Relaxed surfaces of Ag13Te (P-1)

Miller indices refer to the conventional cell with roughly a = 5.0 Å, b = 5.0 Å, c = 24.1 Å, alpha = 89.0°, beta = 90.9°, gamma = 60.4°. A slab's termination, or an adsorbate's site, needn't be the most stable one. Unless it was free, the lattice is the bulk crystal's, which may come from another functional.

A (010) slab (78 Ag and 6 Te atoms), relaxed in r2SCAN+rVV10 with the first 28 atoms held:
84
Lattice="4.9691 0 0 0.4476 24.1351 0 0 0 26.5218" pbc="T T F"
Te 0.575 1.19 11.52
Ag 2.263 3.565 11.557
Ag 0.587 5.939 11.642
Ag 3.891 8.279 11.716
Ag 2.229 10.634 11.795
Ag 0.571 12.992 11.873
Ag 3.878 15.354 11.944
Ag 2.213 17.712 12.029
Ag 0.562 20.06 12.085
Ag 2.238 22.547 12.152
Ag 3.039 1.034 12.953
Ag 4.714 3.52 13.02
Ag 3.063 5.868 13.076
Ag 1.399 8.226 13.162
Ag 4.705 10.588 13.232
Ag 3.047 12.946 13.31
Ag 1.385 15.301 13.389
Ag 4.69 17.641 13.464
Ag 3.013 20.015 13.549
Te 4.701 22.39 13.585
Ag 2.222 3.491 14.424
Ag 0.562 5.81 14.521
Ag 3.873 8.184 14.594
Ag 2.21 10.543 14.675
Ag 0.547 12.899 14.75
Ag 3.853 15.258 14.832
Ag 2.195 17.632 14.905
Ag 0.535 19.95 15.002
Te 3.292 1.537 7.119
Ag 4.795 3.873 7.3
Ag 3.09 6.176 7.363
Ag 1.401 8.469 7.457
Ag 4.701 10.785 7.53
Ag 3.063 13.121 7.608
Ag 1.395 15.443 7.678
Ag 4.716 17.78 7.756
Ag 3.098 20.058 7.878
Ag 4.576 23.328 8.478
Ag 0.84 1.39 8.603
Ag 2.319 3.764 8.657
Ag 0.613 6.084 8.721
Ag 3.894 8.408 8.82
Ag 2.226 10.748 8.869
Ag 0.573 13.076 8.947
Ag 3.888 15.405 9.033
Ag 2.227 17.72 9.096
Ag 0.547 20.075 9.207
Te 2.098 22.423 9.214
Ag 4.772 3.675 10.122
Ag 3.08 5.983 10.219
Ag 1.414 8.35 10.298
Ag 4.716 10.696 10.367
Ag 3.048 13.026 10.448
Ag 1.396 15.391 10.519
Ag 4.701 17.749 10.596
Ag 3.043 20.063 10.707
Te 3.008 1.014 15.821
Ag 4.729 3.407 15.873
Ag 3.049 5.788 15.942
Ag 1.383 8.131 16.027
Ag 4.692 10.489 16.1
Ag 3.032 12.846 16.17
Ag 1.365 15.21 16.249
Ag 4.659 17.581 16.333
Ag 2.983 19.962 16.384
Ag 4.573 22.385 16.532
Ag 0.521 0.858 17.112
Ag 2.208 3.332 17.387
Ag 0.567 5.716 17.422
Ag 3.875 8.067 17.523
Ag 2.217 10.434 17.588
Ag 0.554 12.782 17.668
Ag 3.86 15.132 17.735
Ag 2.186 17.466 17.802
Ag 0.498 19.863 17.877
Te 2.045 22.253 18.037
Ag 4.717 3.377 18.672
Ag 3.024 5.665 18.759
Ag 1.393 8.031 18.845
Ag 4.697 10.39 18.922
Ag 3.04 12.739 18.998
Ag 1.367 15.091 19.075
Ag 4.679 17.453 19.144
Ag 3.006 19.709 19.196

A (100) slab (78 Ag and 6 Te atoms), relaxed in r2SCAN+rVV10:
84
Lattice="4.9683 0 0 0.4534 24.1349 0 0 0 26.4578" pbc="T T F"
Ag 4.731 3.801 7.29
Ag 3.039 6.096 7.366
Ag 1.422 8.473 7.429
Ag 4.735 10.832 7.51
Ag 3.1 13.19 7.583
Ag 1.471 15.553 7.662
Ag 4.8 17.884 7.714
Te 5.036 22.565 7.692
Ag 3.229 20.256 7.809
Ag 2.221 3.674 8.565
Ag 0.585 6.064 8.69
Ag 3.901 8.422 8.748
Ag 0.493 1.088 8.77
Ag 2.255 10.789 8.839
Ag 0.615 13.146 8.902
Ag 3.947 15.513 8.996
Ag 2.317 17.893 9.048
Ag 0.713 20.262 9.147
Ag 2.53 22.699 9.145
Te 2.968 1.308 10.062
Ag 4.744 3.673 10.069
Ag 3.064 6.049 10.185
Ag 1.401 8.383 10.246
Ag 4.73 10.757 10.328
Ag 3.089 13.12 10.402
Ag 1.45 15.476 10.474
Ag 4.791 17.865 10.53
Ag 3.152 20.187 10.621
Ag 2.216 3.655 11.531
Ag 0.564 5.979 11.605
Ag 3.886 8.362 11.687
Ag 2.24 10.716 11.745
Ag 0.6 13.081 11.829
Ag 3.934 15.448 11.895
Ag 2.293 17.78 11.962
Ag 0.626 20.132 12.061
Te 2.331 22.519 12.1
Ag 4.697 3.603 12.931
Ag 3.017 1.123 12.954
Ag 3.045 5.954 13.05
Ag 1.395 8.316 13.112
Ag 4.723 10.682 13.199
Ag 3.08 13.039 13.259
Ag 1.439 15.404 13.346
Ag 4.759 17.766 13.408
Ag 3.106 20.118 13.526
Ag 4.786 22.597 13.504
Te 0.504 1.201 14.358
Ag 2.209 3.588 14.397
Ag 0.542 5.941 14.496
Ag 3.869 8.272 14.562
Ag 2.235 10.639 14.629
Ag 0.595 13.004 14.713
Ag 3.917 15.359 14.771
Ag 2.271 17.741 14.853
Ag 0.619 20.066 14.927
Ag 4.651 3.533 15.837
Ag 3.012 5.855 15.928
Ag 1.384 8.244 15.984
Ag 4.714 10.6 16.056
Ag 3.073 12.964 16.13
Ag 1.434 15.338 16.212
Ag 4.739 17.672 16.273
Ag 3.059 20.048 16.389
Te 4.835 22.413 16.396
Ag 0.305 1.022 17.313
Ag 2.122 3.459 17.311
Ag 0.518 5.828 17.41
Ag 3.856 8.208 17.462
Ag 2.219 10.574 17.555
Ag 0.58 12.931 17.618
Ag 3.902 15.299 17.71
Ag 2.342 22.633 17.688
Ag 2.249 17.657 17.768
Ag 0.614 20.047 17.893
Ag 4.574 3.464 18.649
Ag 3.003 5.836 18.743
Te 2.767 1.156 18.766
Ag 1.364 8.167 18.796
Ag 4.703 10.53 18.875
Ag 3.068 12.888 18.948
Ag 1.413 15.248 19.029
Ag 4.764 17.624 19.092
Ag 3.072 19.919 19.168

A (1-10) slab (130 Ag and 10 Te atoms), relaxed in r2SCAN+rVV10 with the first 90 atoms held:
140
Lattice="8.586 0 0 0.0033 24.1392 0 0 0 30.9006" pbc="T T F"
Ag 4.289 8.348 11.56
Ag 7.149 8.345 11.567
Ag 1.431 8.35 11.565
Ag 1.443 15.424 11.834
Ag 4.302 15.42 11.841
Ag 7.16 15.418 11.836
Ag 2.841 3.607 12.201
Ag 5.726 3.626 12.2
Ag 8.572 3.608 12.233
Ag 0.002 10.675 12.487
Ag 2.865 10.674 12.491
Ag 5.724 10.675 12.489
Ag 0.013 17.726 12.76
Ag 2.876 17.751 12.767
Ag 5.735 17.763 12.761
Te 0.019 22.475 12.904
Ag 2.871 22.585 12.906
Ag 1.428 1.091 12.995
Te 4.28 1.201 12.997
Ag 1.423 5.925 13.134
Ag 4.286 5.95 13.141
Ag 7.149 5.912 13.14
Ag 1.433 13.002 13.41
Ag 4.297 13.001 13.414
Ag 7.161 13 13.412
Ag 7.159 20.05 13.701
Ag 1.457 20.068 13.699
Ag 4.312 20.067 13.668
Ag 2.856 8.252 14.067
Ag 5.724 8.258 14.065
Ag 8.583 8.255 14.059
Ag 0.009 15.328 14.341
Ag 2.868 15.325 14.336
Ag 5.736 15.331 14.334
Ag 1.433 3.533 14.7
Ag 4.28 3.515 14.733
Ag 7.135 3.515 14.701
Ag 1.431 10.583 14.989
Ag 4.295 10.582 14.987
Ag 7.159 10.581 14.991
Ag 4.306 17.633 15.26
Ag 1.443 17.67 15.26
Ag 7.169 17.658 15.267
Te 4.312 22.382 15.404
Ag 7.164 22.492 15.406
Ag 5.722 0.998 15.494
Te 8.573 1.108 15.497
Ag 2.857 5.82 15.64
Ag 5.716 5.832 15.634
Ag 8.579 5.857 15.641
Ag 0.004 12.908 15.914
Ag 2.868 12.907 15.912
Ag 5.727 12.909 15.91
Ag 0.02 19.975 16.168
Ag 2.866 19.957 16.201
Ag 5.751 19.975 16.199
Ag 1.432 8.165 16.565
Ag 4.29 8.162 16.559
Ag 7.15 8.159 16.567
Ag 1.443 15.238 16.834
Ag 4.303 15.235 16.841
Ag 7.161 15.232 16.836
Ag 2.842 3.422 17.201
Ag 5.727 3.44 17.2
Ag 8.573 3.423 17.233
Ag 0.003 10.489 17.486
Ag 2.866 10.489 17.491
Ag 5.725 10.49 17.489
Ag 0.014 17.54 17.76
Ag 2.877 17.566 17.767
Ag 5.736 17.578 17.76
Te 0.02 22.289 17.903
Ag 2.871 22.399 17.906
Ag 1.429 0.905 17.994
Te 4.281 1.016 17.997
Ag 1.424 5.739 18.134
Ag 7.15 5.727 18.14
Ag 4.287 5.764 18.14
Ag 1.434 12.816 18.41
Ag 4.298 12.816 18.414
Ag 7.162 12.815 18.412
Ag 1.458 19.883 18.699
Ag 4.313 19.882 18.668
Ag 7.16 19.864 18.701
Ag 2.857 8.066 19.067
Ag 5.725 8.072 19.064
Ag 8.584 8.07 19.059
Ag 0.01 15.142 19.341
Ag 2.869 15.14 19.336
Ag 5.737 15.146 19.333
Ag 0.007 4.103 7.296
Ag 2.84 3.887 7.371
Ag 5.765 4.018 7.352
Te 4.664 1.461 7.72
Ag 1.474 6.268 8.179
Ag 4.287 6.287 8.158
Ag 7.13 6.278 8.195
Ag 0.007 8.539 9.078
Ag 2.861 8.559 9.089
Ag 5.724 8.554 9.094
Ag 2.508 1.369 9.322
Ag 7.138 3.706 9.734
Ag 1.369 3.85 9.743
Ag 4.25 3.806 9.762
Ag 1.436 10.829 10.007
Ag 4.296 10.835 10.006
Ag 7.158 10.823 10.008
Ag 5.426 1.343 10.412
Te 0.037 1.293 10.489
Ag 5.72 6.041 10.652
Ag 2.852 6.062 10.667
Ag 8.561 6.101 10.66
Ag 0.005 13.119 10.922
Ag 2.866 13.124 10.923
Ag 5.732 13.119 10.921
Ag 1.434 10.366 19.978
Ag 4.294 10.371 19.979
Ag 7.154 10.371 19.979
Ag 1.447 17.428 20.233
Ag 4.325 17.39 20.24
Ag 7.166 17.449 20.248
Te 4.262 22.197 20.411
Ag 7.46 22.147 20.488
Ag 0.004 12.655 20.895
Ag 2.864 12.661 20.894
Ag 5.727 12.668 20.892
Ag 0.05 19.684 21.139
Ag 2.931 19.64 21.158
Ag 5.748 19.784 21.167
Ag 1.791 22.121 21.578
Ag 1.438 14.931 21.812
Ag 7.161 14.936 21.807
Ag 4.293 14.951 21.823
Ag 0.012 17.203 22.742
Ag 2.826 17.222 22.722
Ag 5.755 17.212 22.706
Te 8.222 22.03 23.18
Ag 7.121 19.472 23.549
Ag 1.459 19.603 23.53
Ag 4.292 19.387 23.604

A (1-11) slab (130 Ag and 10 Te atoms), relaxed in r2SCAN+rVV10:
140
Lattice="8.586 0 0 4.2959 24.3605 0 0 0 25.9558" pbc="T T F"
Ag 4.252 17.84 7.241
Ag 7.158 17.933 7.269
Ag 9.985 17.992 7.291
Ag 2.867 13.203 7.419
Ag 5.735 13.195 7.418
Ag 8.596 13.223 7.42
Ag 4.295 8.462 7.583
Ag 7.16 8.462 7.58
Ag 10.021 8.478 7.574
Te 4.269 22.418 7.576
Ag 2.846 3.664 7.794
Ag 5.78 3.773 7.779
Ag 8.607 3.799 7.771
Te 4.538 1.274 7.859
Ag 5.66 20.059 8.244
Ag 11.416 20.153 8.32
Ag 10.031 15.43 8.447
Ag 8.532 20.178 8.367
Ag 4.303 15.39 8.493
Ag 7.16 15.408 8.469
Ag 2.868 10.678 8.616
Ag 5.728 10.67 8.618
Ag 8.589 10.686 8.599
Ag 1.469 5.947 8.756
Ag 4.292 5.938 8.789
Ag 7.158 5.94 8.8
Ag 6.583 22.573 8.943
Ag 2.171 1.027 9.104
Ag 5.726 17.63 9.675
Ag 8.581 17.611 9.687
Ag 11.45 17.631 9.677
Ag 4.301 12.867 9.837
Ag 7.164 12.868 9.836
Ag 10.02 12.874 9.832
Ag 2.862 8.132 9.997
Ag 5.731 8.125 9.996
Ag 8.595 8.134 9.985
Ag 4.266 3.326 10.191
Ag 7.145 3.359 10.174
Ag 1.407 3.483 10.202
Ag 11.832 22.489 10.174
Te 8.829 22.382 10.389
Ag 5.639 0.798 10.463
Te 8.596 0.868 10.752
Ag 4.309 19.866 10.823
Ag 7.128 19.893 10.825
Ag 10.055 19.854 10.839
Ag 2.865 15.109 10.997
Ag 5.736 15.11 11.003
Ag 8.596 15.123 11.002
Ag 4.297 10.35 11.151
Ag 7.163 10.355 11.155
Ag 10.015 10.362 11.156
Ag 2.873 5.589 11.32
Ag 5.715 5.574 11.3
Ag 8.572 5.64 11.332
Ag 4.299 17.326 12.147
Ag 7.16 17.359 12.156
Ag 10.033 17.357 12.16
Ag 2.872 12.574 12.309
Ag 5.724 12.574 12.312
Ag 8.59 12.585 12.313
Ag 1.438 7.817 12.468
Ag 4.296 7.812 12.463
Ag 7.145 7.818 12.47
Ag 2.836 3.037 12.633
Ag 5.729 3.051 12.616
Ag 8.576 3.048 12.679
Ag 7.141 22.175 12.719
Te 4.278 22.034 12.824
Te 4.313 0.583 13.132
Ag 1.45 0.441 13.237
Ag 5.755 19.58 13.323
Ag 8.601 19.569 13.277
Ag 11.448 19.566 13.34
Ag 4.295 14.805 13.493
Ag 7.153 14.799 13.488
Ag 10.032 14.799 13.486
Ag 2.867 10.043 13.644
Ag 5.719 10.043 13.647
Ag 8.588 10.032 13.643
Ag 1.431 5.258 13.8
Ag 4.292 5.291 13.809
Ag 7.144 5.26 13.796
Ag 5.718 17.028 14.635
Ag 8.605 16.977 14.624
Ag 11.462 17.043 14.655
Ag 4.294 12.266 14.805
Ag 7.162 12.254 14.8
Ag 10.014 12.261 14.801
Ag 2.855 7.507 14.953
Ag 5.726 7.508 14.958
Ag 8.581 7.493 14.954
Ag 1.464 2.724 15.131
Ag 4.282 2.75 15.133
Ag 7.123 2.763 15.117
Te 8.581 21.749 15.204
Ag 11.538 21.819 15.493
Te 8.348 0.235 15.567
Ag 5.346 0.128 15.782
Ag 7.185 19.134 15.753
Ag 4.325 19.291 15.765
Ag 10.032 19.258 15.781
Ag 2.86 14.491 15.96
Ag 5.73 14.485 15.959
Ag 8.582 14.483 15.97
Ag 4.29 9.75 16.119
Ag 7.157 9.742 16.123
Ag 10.014 9.749 16.12
Ag 2.865 4.986 16.28
Ag 5.727 4.985 16.278
Ag 8.596 5.006 16.268
Ag 6.421 21.59 16.852
Ag 2.008 0.044 17.012
Ag 4.299 16.679 17.167
Ag 7.122 16.67 17.199
Ag 10.019 16.677 17.156
Ag 2.863 11.947 17.338
Ag 5.723 11.939 17.339
Ag 8.588 11.93 17.357
Ag 1.431 7.208 17.487
Ag 4.288 7.227 17.463
Ag 7.146 7.187 17.509
Ag 8.646 2.439 17.589
Ag 5.761 2.464 17.636
Ag 2.931 2.558 17.712
Te 4.053 21.342 18.097
Ag 8.571 18.818 18.184
Ag 11.397 18.844 18.177
Ag 5.745 18.953 18.162
Te 4.323 0.199 18.38
Ag 7.156 14.139 18.382
Ag 4.296 14.154 18.372
Ag 10.017 14.155 18.376
Ag 2.856 9.422 18.538
Ag 5.724 9.413 18.537
Ag 8.581 9.394 18.536
Ag 7.193 4.625 18.665
Ag 1.433 4.684 18.686
Ag 4.339 4.777 18.715
